Relaxed structures: Fm-3m HfO2(110) on P4mm BaTiO3(110)

4 cells of HfO2(110) on 3 of BaTiO3(110), with [1-10] along [1-11]; the film is strained by −1.8% and −3.3% in the plane and +2.6% along its normal. The learned potential PET-MAD placed the film on the substrate, for up to three pairs of terminations. DFT then relaxed up to 6 Å on each side of the interface, with the rest of the substrate held and the rest of the film rigid, and the same atoms of each slab alone.

The interface (21 Ba, 44 Hf, 151 O and 21 Ti atoms), relaxed in r2SCAN+rVV10:
237
Lattice="4.0379 5.6231 0 -8.0758 5.6231 0 0 0 53.76" pbc="T T F"
O -6.103 7.019 7.053
O -2.065 7.019 7.053
O 1.973 7.019 7.053
Ba -4.04 5.618 8.074
Ba -0.002 5.618 8.074
Ba -4.04 11.241 8.074
O -4.111 2.929 8.236
O -0.074 2.929 8.236
O -4.111 8.552 8.236
Ti -1.979 2.592 8.317
Ti -6.017 8.215 8.317
Ti -1.979 8.215 8.317
O -6.12 4.353 9.559
O -2.082 4.353 9.559
O 1.956 4.353 9.559
O -2.053 1.456 9.723
O -6.091 7.079 9.723
O -2.053 7.079 9.723
Ti -5.972 5.542 11.029
Ti -1.935 5.542 11.029
Ti 2.103 5.542 11.029
O -4.129 5.612 11.027
O -0.091 5.612 11.027
O 3.947 5.612 11.027
Ba 0.016 2.79 11.073
Ba -4.022 8.413 11.073
Ba 0.016 8.413 11.073
O -2.063 4.217 12.455
O 1.974 4.217 12.455
O -6.101 7.029 12.455
O -2.063 7.029 12.455
O 1.974 7.029 12.455
O -2.063 9.841 12.455
Ti -1.951 2.812 13.861
O -0.085 2.812 13.861
Ba -8.063 5.623 13.861
Ba -4.025 5.623 13.861
Ba 0.013 5.623 13.861
Ti -5.989 8.435 13.861
O -4.123 8.435 13.861
Ti -1.951 8.435 13.861
O -0.085 8.435 13.861
O -2.063 4.217 15.267
O 1.974 4.217 15.267
O -6.101 7.029 15.267
O -2.063 7.029 15.267
O 1.974 7.029 15.267
O -2.063 9.841 15.267
Ba -4.025 2.812 16.672
Ba 0.013 2.812 16.672
Ti -5.989 5.623 16.672
O -4.123 5.623 16.672
Ti -1.951 5.623 16.672
O -0.085 5.623 16.672
Ti 2.087 5.623 16.672
O 3.953 5.623 16.672
Ba -4.025 8.435 16.672
O -2.063 4.217 18.078
O 1.974 4.217 18.078
O -6.101 7.029 18.078
O -2.063 7.029 18.078
O 1.974 7.029 18.078
O -2.063 9.841 18.078
Ti -1.951 2.812 19.484
O -0.085 2.812 19.484
Ba -8.063 5.623 19.484
Ba -4.025 5.623 19.484
Ba 0.013 5.623 19.484
Ti -5.989 8.435 19.484
O -4.123 8.435 19.484
Ti -1.951 8.435 19.484
O -0.085 8.435 19.484
O -2.076 1.445 20.906
O -2.063 4.232 20.891
O 1.962 4.216 20.883
O -6.092 7.016 20.878
O -2.065 7.011 20.892
O -2.059 9.795 20.905
Ba -4.026 2.813 22.23
Ti -1.929 5.618 22.215
Ba 0.038 2.788 22.298
O -4.112 5.615 22.305
O -0.106 5.622 22.291
O 3.92 5.625 22.312
Ba -4.038 8.462 22.28
Ti 2.072 5.591 22.357
Ti -5.94 5.668 22.357
O -6.068 7.04 23.636
O 1.94 4.207 23.665
O -2.071 4.265 23.686
O -2.092 6.987 23.683
O -6.098 4.287 23.837
O 1.918 6.945 23.822
Ti -2.052 2.95 24.934
Ti -1.894 8.278 24.926
O -0.074 8.413 24.876
Ba 0.015 0.055 25.111
O -0.228 2.824 25.109
O -4.041 8.407 25.08
Ti -5.89 8.467 25.172
Ba 0.019 5.472 25.419
Ba -4.047 5.722 25.391
O -6.231 7.061 26.343
O 2.177 4.272 26.372
O -2.439 3.943 26.472
O -1.76 7.266 26.481
O -3.899 11.112 27.801
Hf 2.863 4.114 28.348
O -0.884 5.06 28.333
O 0.909 3.387 28.425
O -5.058 3.683 28.41
Hf -2.961 4.112 28.422
O -3.137 6.131 28.412
Hf -6.856 7.059 28.352
Hf -1.128 7.066 28.409
O 0.991 7.511 28.414
O -4.924 7.784 28.424
Hf -0.017 4.222 30.04
O 2.065 5.032 29.97
O -6.067 6.186 30.022
O -0.088 1.865 30.113
Hf -4.018 6.962 30.098
O -1.982 3.538 30.154
O -2.028 7.657 30.165
O -3.973 9.247 30.172
Hf 1.884 7.072 30.298
Hf -1.912 9.746 30.301
O -3.997 4.873 30.397
O -0.051 6.267 30.397
O 1.007 3.547 31.898
Hf 0.952 1.395 31.982
O -5.095 7.659 31.958
Hf -5.021 9.796 31.995
O -3.018 2.142 32.055
Hf -3.027 4.25 32.108
O -1.053 4.827 32.115
O -7.041 4.929 32.061
O 2.944 6.283 32.068
O -3.037 6.387 32.084
Hf -1.035 6.943 32.098
O -1.084 9.069 32.072
O -0.002 2.062 33.881
O -2.047 3.505 33.881
Hf -0.016 4.188 33.881
O -4.04 4.874 33.881
O 2.017 4.874 33.881
O -6.085 6.316 33.881
O -0.028 6.316 33.881
Hf -4.053 7 33.881
Hf 2.003 7 33.881
O -2.021 7.685 33.881
O -4.066 9.128 33.881
Hf -2.035 9.812 33.881
O 0.981 3.505 35.709
Hf -3.044 4.188 35.709
O -1.011 4.874 35.709
O -3.057 6.316 35.709
O 3 6.316 35.709
Hf -7.082 7 35.709
Hf -1.025 7 35.709
O -5.049 7.685 35.709
O 1.008 7.685 35.709
O -1.038 9.128 35.709
Hf -5.063 9.812 35.709
O -3.03 10.497 35.709
O -0.002 2.062 37.537
O -2.047 3.505 37.536
Hf -0.016 4.188 37.536
O -4.04 4.874 37.537
O 2.017 4.874 37.537
O -6.085 6.316 37.536
O -0.028 6.316 37.536
Hf -4.053 7 37.536
Hf 2.003 7 37.536
O -2.021 7.685 37.537
O -4.066 9.128 37.536
Hf -2.035 9.812 37.536
O 0.981 3.505 39.364
Hf -3.044 4.188 39.364
O -1.011 4.874 39.365
O -3.057 6.316 39.364
O 3 6.316 39.364
Hf -7.082 7 39.364
Hf -1.025 7 39.364
O -5.049 7.685 39.365
O 1.008 7.685 39.365
O -1.038 9.128 39.364
Hf -5.063 9.812 39.364
O -3.03 10.497 39.365
O -0.002 2.062 41.193
O -2.047 3.505 41.192
Hf -0.016 4.188 41.192
O -4.04 4.874 41.193
O 2.017 4.874 41.193
O -6.085 6.316 41.192
O -0.028 6.316 41.192
Hf -4.053 7 41.192
Hf 2.003 7 41.192
O -2.021 7.685 41.193
O -4.066 9.128 41.192
Hf -2.035 9.812 41.192
O 0.994 3.496 43.021
Hf -3.042 4.186 42.954
O -0.999 4.865 43.024
O -3.044 6.308 43.021
O 3.013 6.307 43.021
Hf -7.08 6.997 42.954
Hf -1.023 6.997 42.954
O -5.037 7.677 43.024
O 1.02 7.677 43.024
O -1.025 9.119 43.021
Hf -5.061 9.809 42.954
O -3.018 10.489 43.024
O -0.021 2.078 44.848
O -2.051 3.506 44.842
O -4.059 4.889 44.848
O 1.998 4.889 44.848
O -6.089 6.318 44.842
O -0.032 6.318 44.842
O -2.04 7.701 44.848
O -4.07 9.13 44.842
Hf -0.021 4.193 45.013
Hf -4.059 7.005 45.013
Hf 1.998 7.005 45.013
Hf -2.04 9.817 45.013
Hf 0.989 1.381 46.463
Hf -3.049 4.193 46.463
Hf 3.008 4.193 46.463
Hf -1.03 7.004 46.463
O 1.017 3.483 46.729
O -1.045 4.895 46.721
O -3.021 6.295 46.729
O 3.036 6.295 46.729
O -5.083 7.706 46.721
O 0.973 7.706 46.721
O -1.002 9.106 46.729
O -3.064 10.518 46.721

The strained slab of Fm-3m HfO2(110) alone (44 Hf and 88 O atoms), relaxed in r2SCAN+rVV10:
132
Lattice="4.0379 5.6231 0 -8.0758 5.6231 0 0 0 33.6" pbc="T T F"
O 3.548 5.931 7.264
O -0.489 8.742 7.263
O -0.81 4.734 7.753
O -4.849 7.546 7.753
O 1.283 3.289 7.92
O -2.756 6.101 7.92
Hf -2.866 3.973 8.062
Hf -6.904 6.785 8.062
Hf -0.766 6.9 8.069
O 1.331 7.45 8.146
Hf -4.805 9.713 8.069
O -2.706 10.261 8.146
Hf 0.182 4.041 9.412
Hf -3.856 6.852 9.412
O 0.018 1.802 9.64
O -4.021 4.613 9.639
O 2.27 4.937 9.648
O -1.768 7.748 9.647
O -1.823 3.534 9.878
O 0.017 6.084 9.883
O -5.861 6.346 9.878
O -4.022 8.896 9.883
Hf 2 7.001 9.961
Hf -2.038 9.812 9.962
O 0.902 3.554 11.456
O -3.136 6.366 11.455
O 0.945 7.727 11.597
O -3.093 10.539 11.597
Hf -3.003 4.225 11.668
O 2.969 6.335 11.726
Hf -7.042 7.037 11.668
Hf -1.044 6.951 11.663
O -1.069 9.146 11.726
Hf -5.082 9.762 11.663
O -1.13 4.953 11.871
O -5.168 7.765 11.871
O 0.008 2.05 13.489
O -2.037 3.493 13.489
Hf -0.006 4.176 13.489
O -4.03 4.862 13.489
O 2.027 4.861 13.489
O -6.075 6.304 13.489
O -0.018 6.304 13.489
Hf -4.043 6.988 13.489
Hf 2.014 6.988 13.489
O -2.011 7.673 13.489
O -4.056 9.116 13.489
Hf -2.024 9.799 13.489
O 0.991 3.492 15.317
Hf -3.034 4.176 15.317
O -1.001 4.862 15.317
O -3.047 6.304 15.317
O 3.01 6.304 15.317
Hf -7.072 6.988 15.317
Hf -1.015 6.988 15.317
O -5.039 7.673 15.317
O 1.018 7.673 15.317
O -1.028 9.116 15.317
Hf -5.053 9.799 15.317
O -3.02 10.485 15.317
O 0.008 2.05 17.145
O -2.037 3.493 17.145
Hf -0.006 4.176 17.145
O -4.03 4.862 17.145
O 2.027 4.861 17.145
O -6.075 6.304 17.145
O -0.018 6.304 17.145
Hf -4.043 6.988 17.145
Hf 2.014 6.988 17.145
O -2.011 7.673 17.145
O -4.056 9.116 17.145
Hf -2.024 9.799 17.145
O 0.991 3.492 18.973
Hf -3.034 4.176 18.973
O -1.001 4.862 18.973
O -3.047 6.304 18.973
O 3.01 6.304 18.973
Hf -7.072 6.988 18.973
Hf -1.015 6.988 18.973
O -5.039 7.673 18.973
O 1.018 7.673 18.973
O -1.028 9.116 18.973
Hf -5.053 9.799 18.973
O -3.02 10.485 18.973
O 0.008 2.05 20.801
O -2.037 3.493 20.801
Hf -0.006 4.176 20.8
O -4.03 4.862 20.801
O 2.027 4.861 20.801
O -6.075 6.304 20.801
O -0.018 6.304 20.801
Hf -4.043 6.988 20.8
Hf 2.014 6.988 20.8
O -2.011 7.673 20.801
O -4.056 9.116 20.801
Hf -2.024 9.799 20.8
O 1.004 3.484 22.63
Hf -3.032 4.174 22.563
O -0.989 4.853 22.633
O -3.034 6.295 22.63
O 3.023 6.295 22.63
Hf -7.07 6.985 22.563
Hf -1.013 6.985 22.563
O -5.026 7.665 22.633
O 1.03 7.665 22.633
O -1.015 9.107 22.63
Hf -5.051 9.797 22.563
O -3.007 10.477 22.633
O -0.011 2.066 24.456
O -2.041 3.494 24.451
O -4.049 4.877 24.456
O 2.008 4.877 24.456
O -6.079 6.306 24.451
O -0.022 6.306 24.451
O -2.03 7.689 24.456
O -4.06 9.117 24.451
Hf -0.011 4.181 24.621
Hf -4.049 6.993 24.621
Hf 2.008 6.993 24.621
Hf -2.03 9.804 24.621
Hf -3.038 4.181 26.072
Hf -7.076 6.992 26.072
Hf -1.02 6.992 26.072
Hf -5.057 9.804 26.072
O 1.027 3.471 26.337
O -1.035 4.883 26.329
O -3.011 6.282 26.337
O 3.046 6.282 26.337
O -5.073 7.694 26.329
O 0.984 7.694 26.329
O -0.992 9.094 26.337
O -3.054 10.506 26.329
